Crystal record: Zr3TaV8 (R3m)

This crystal was modelled from Zr3TaCr8 (R3m; itself a constructed crystal) by replacing Cr by V.

The geometry is from r2SCAN (our DFT code, 500 eV cutoff) under symmetry constraints. Values from the hybrid HSE06 (our DFT code), PBEsol (our DFT code) and the machine-learned potential SevenNet-0 follow a separate relaxation.

Computing times, on virtual CPUs of a shared AMD EPYC server
Method | k-points | One run
r2SCAN (our DFT code) | 8×8×8 | 3.2 min on 1 CPU
r2SCAN (VASP) | 8×8×8 | not given
PBEsol (our DFT code) | 8×8×8 | 2.2 min on 1 CPU
r2SCAN (our DFT code, second run) | 8×8×8 | 2.3 min on 1 CPU
HISS (our DFT code) | 8×8×8 | 2.6 min on 16 CPUs
HSE06 (our DFT code) | 8×8×8 | 1.7 min on 16 CPUs
SevenNet-0 | n/a | under 1 s on 1 CPU
One run is the wall time to compute the 12-atom cell from scratch, at fixed geometry with those k-points, plus any analysis of its bands, orbitals and charges, which differs between methods.

HSE06 tends to make a metal's bands too wide and its moments too large, so a GGA is often nearer to measurement. The density of states is a broadened average over interpolated bands, and can be 20% or more from the value at the Fermi level itself.

data_Zr3TaV8
_symmetry_space_group_name_H-M 'R3m'
_symmetry_Int_Tables_number 160
_cell_length_a 5.074
_cell_length_b 5.074
_cell_length_c 25.936
_cell_angle_alpha 90
_cell_angle_beta 90
_cell_angle_gamma 120
loop_
_atom_site_label
_atom_site_fract_x
_atom_site_fract_y
_atom_site_fract_z
V1 0 0 0.6877
V2 0 0 0.1856
V3 0.3293 0.1646 0.1008
V4 0.1642 0.3284 0.2731
Zr1 0 0 0.0003
Zr2 0 0 0.8745
Zr3 0 0 0.498
Ta1 0 0 0.3748

Property | r2SCAN | HSE06 | PBEsol | SevenNet-0
Formation energy (eV/atom) | 0.041 | 0.050 | 0.017 | 0.032
Volume per atom (Å³) | 16.06 | 15.86 | 15.59 | 16.20
Bulk modulus (GPa) | n/a | n/a | n/a | 159
Density of states within 0.4 eV of E_F (states/eV per atom) | 1.67 | 1.21 | 1.61 | n/a

It has no band gap in r2SCAN, and the states at the Fermi level are mainly V d. It has none in HISS or HSE06 either.

At 0 K, SevenNet-0 finds no imaginary vibration in a supercell of 48 atoms. In r2SCAN it is unstable against its elements.